Relaxed surfaces of BaTiN2 (P21/c)

Miller indices refer to the conventional cell with roughly a = 6.6 Å, b = 7.7 Å, c = 6.0 Å, beta = 112.5°. A slab's termination, or an adsorbate's site, needn't be the most stable one. Unless it was free, the lattice is the bulk crystal's, which may come from another functional.

A (100) slab (8 Ba, 16 N and 8 Ti atoms), relaxed in r2SCAN+rVV10:
32
Lattice="6.0225 0 0 0 7.7435 0 0 0 26.0511" pbc="T T F"
Ba 3.211 0.468 8.009
Ba 0.199 3.404 8.009
N 1.602 5.495 8.64
N 4.613 6.12 8.64
N 0.7 0.821 8.828
N 3.711 3.051 8.828
Ti 3.305 4.899 9.219
Ti 0.293 6.716 9.219
Ti 0.791 1.153 10.747
Ti 3.802 2.719 10.747
N 3.425 4.539 11.124
N 0.413 7.076 11.124
N 2.471 1.618 11.521
N 5.482 2.254 11.521
Ba 0.872 4.518 12.042
Ba 3.883 7.097 12.042
Ba 0.924 0.646 14.009
Ba 3.935 3.226 14.009
N 5.347 5.49 14.53
N 2.336 6.125 14.53
N 4.393 0.667 14.927
N 1.382 3.204 14.927
Ti 1.005 5.024 15.304
Ti 4.016 6.591 15.304
Ti 4.514 1.028 16.832
Ti 1.502 2.844 16.832
N 1.096 4.693 17.223
N 4.107 6.923 17.223
N 0.194 1.623 17.411
N 3.205 2.249 17.411
Ba 4.607 4.34 18.042
Ba 1.596 7.276 18.042

A (100) slab (12 Ba, 24 N and 12 Ti atoms), relaxed in r2SCAN+rVV10 with the first 20 atoms held:
48
Lattice="6.0225 0 0 0 7.7435 0 0 0 32.1319" pbc="T T F"
Ba 0.884 4.428 12.07
Ba 3.895 7.187 12.07
Ba 0.912 0.556 13.981
Ba 3.923 3.316 13.981
N 5.405 5.591 14.542
N 2.394 6.025 14.542
N 4.303 0.717 14.896
N 1.292 3.155 14.896
Ti 1.014 4.989 15.328
Ti 4.025 6.626 15.328
Ti 4.392 1.118 16.804
Ti 1.38 2.754 16.804
N 1.103 4.589 17.236
N 4.114 7.026 17.236
N 0.001 1.719 17.59
N 3.012 2.153 17.59
Ba 4.494 4.428 18.151
Ba 1.482 7.187 18.151
Ba 4.521 0.556 20.062
Ba 1.51 3.316 20.062
Ba 3.221 0.463 8.007
Ba 0.21 3.408 8.007
N 1.62 5.498 8.631
N 4.631 6.117 8.631
N 0.703 0.81 8.827
N 3.715 3.061 8.827
Ti 3.319 4.912 9.229
Ti 0.308 6.703 9.229
Ti 0.78 1.144 10.744
Ti 3.791 2.727 10.744
N 3.449 4.547 11.138
N 0.437 7.068 11.138
N 2.433 1.669 11.533
N 5.444 2.203 11.533
N 2.972 5.541 20.599
N 5.983 6.074 20.599
N 1.957 0.676 20.994
N 4.968 3.196 20.994
Ti 4.626 5.016 21.388
Ti 1.614 6.599 21.388
Ti 2.086 1.04 22.903
Ti 5.098 2.831 22.903
N 4.702 4.682 23.305
N 1.691 6.933 23.305
N 3.785 1.626 23.5
N 0.774 2.245 23.5
Ba 2.184 4.335 24.125
Ba 5.195 7.28 24.125
